Relaxed surfaces of Ni2GeGa3 (R3m)

Miller indices refer to the conventional cell with roughly a = 4.0 Å, c = 19.6 Å. A slab's termination, or an adsorbate's site, needn't be the most stable one. Unless it was free, the lattice is the bulk crystal's, which may come from another functional.

A (0001) slab (6 Ga, 2 Ge and 4 Ni atoms), relaxed in r2SCAN with the first 6 atoms held:
12
Lattice="3.9779 0 0 -1.989 3.445 0 0 0 25.273" pbc="T T F"
Ga 1.989 1.148 10.209
Ni 0 2.297 11.066
Ga 0 0 11.798
Ge 0 2.297 13.475
Ni 0 0 14.238
Ga 1.989 1.148 15.118
Ge 0 0 7.09
Ni 1.989 1.148 7.757
Ga 0 2.297 8.633
Ga 0 0 16.746
Ni 1.989 1.148 17.51
Ga 0 2.297 18.169

A (0001) slab (6 Ga, 2 Ge and 4 Ni atoms), relaxed in r2SCAN with the first 6 atoms held:
12
Lattice="3.9779 0 0 -1.989 3.445 0 0 0 25.3741" pbc="T T F"
Ge 1.989 1.148 10.256
Ni 0 2.297 11.019
Ga 0 0 11.899
Ga 0 2.297 13.475
Ni 0 0 14.332
Ga 1.989 1.148 15.064
Ga 0 0 7.14
Ni 1.989 1.148 7.869
Ga 0 2.297 8.547
Ge 0 0 16.753
Ni 1.989 1.148 17.503
Ga 0 2.297 18.298

A (01-12) slab (15 Ga, 5 Ge and 10 Ni atoms), relaxed in r2SCAN with the first 10 atoms held:
30
Lattice="3.9779 0 0 0 6.8794 0 0 0 28.6115" pbc="T T F"
Ga 1.989 3.407 11.872
Ge 0 6.869 11.879
Ga 1.989 1.155 13.511
Ga 0 4.522 13.485
Ni 1.989 3.448 14.323
Ni 0 6.821 14.299
Ga 0 2.257 15.119
Ge 1.989 5.719 15.127
Ga 1.989 3.372 16.732
Ga 0 0.005 16.758
Ga 0 6.853 7.023
Ga 1.989 3.419 7.152
Ni 1.989 5.75 7.787
Ni 0 2.234 7.86
Ge 1.989 1.123 8.635
Ga 0 4.571 8.567
Ga 1.989 5.678 10.199
Ga 0 2.3 10.276
Ni 1.989 1.086 11.072
Ni 0 4.604 11.063
Ni 1.989 5.673 17.533
Ni 0 2.301 17.573
Ga 1.989 1.105 18.417
Ge 0 4.583 18.405
Ga 0 2.264 20.009
Ga 1.989 5.699 20.025
Ni 1.989 1.15 20.84
Ni 0 4.527 20.811
Ga 0 6.85 21.497
Ge 1.989 3.416 21.587

A (01-15) slab (15 Ga, 5 Ge and 10 Ni atoms), relaxed in r2SCAN with the first 12 atoms held:
30
Lattice="3.9779 0 0 1.989 8.6613 0 0 0 26.2011" pbc="T T F"
Ga 1.989 4.945 10.808
Ni 3.978 3.635 11.182
Ga 1.989 2.232 11.473
Ga 3.978 8.192 12.149
Ni 1.989 6.771 12.425
Ge 3.978 5.439 12.779
Ga 3.978 2.661 13.387
Ni 1.989 1.352 13.761
Ga 1.989 8.61 14.053
Ga 1.989 5.908 14.728
Ni 3.978 4.488 15.004
Ge 1.989 3.155 15.358
Ga 1.987 3.939 7.227
Ni 3.975 2.559 7.381
Ge 1.986 1.241 7.615
Ga 3.976 7.246 8.163
Ni 1.987 5.941 8.597
Ga 3.976 4.542 8.851
Ga 3.976 1.775 9.598
Ni 1.987 0.379 9.887
Ge 1.988 7.713 10.198
Ga 1.989 0.42 16.013
Ni 1.99 7.749 16.297
Ga 3.978 6.359 16.618
Ga 3.978 3.615 17.313
Ni 1.989 2.219 17.599
Ge 3.977 0.893 17.94
Ga 1.989 6.895 18.587
Ni 3.977 5.518 18.829
Ga 1.988 4.188 19.037

A (11-20) slab (18 Ga, 6 Ge and 12 Ni atoms), relaxed in r2SCAN:
36
Lattice="6.8794 0 0 -2.3002 6.4947 0 0 0 23.9249" pbc="T T F"
Ni 0.023 0.009 6.997
Ge 2.317 0.78 6.98
Ga -0.018 2.395 7.026
Ni 2.251 3.2 7.043
Ga 2.257 5.706 6.983
Ga 4.483 4.1 7.053
Ni -1.151 3.275 8.932
Ga 5.709 0.783 8.968
Ga 3.436 2.395 8.97
Ge 1.152 4.071 8.96
Ga -1.189 5.716 8.965
Ni 1.105 6.469 9.061
Ga -0.057 2.412 10.91
Ga 4.556 4.058 10.93
Ni 0.034 0.01 11.021
Ge 2.289 0.819 10.985
Ni 2.244 3.226 10.963
Ga 2.33 5.683 10.985
Ga 3.48 2.436 12.939
Ni -1.116 3.257 12.904
Ge 1.138 4.066 12.94
Ga 5.706 0.811 12.995
Ga -1.207 5.66 13.015
Ni 1.093 6.473 12.962
Ni 2.255 3.222 14.864
Ni -0.001 0.027 14.993
Ge 2.302 0.824 14.965
Ga -0.039 2.469 14.96
Ga 4.559 4.03 14.957
Ga 2.285 5.642 14.955
Ga 5.633 0.852 16.872
Ga 3.407 2.458 16.942
Ni -1.127 3.256 16.928
Ge 1.167 4.028 16.945
Ga -1.169 5.642 16.899
Ni 1.101 6.448 16.882
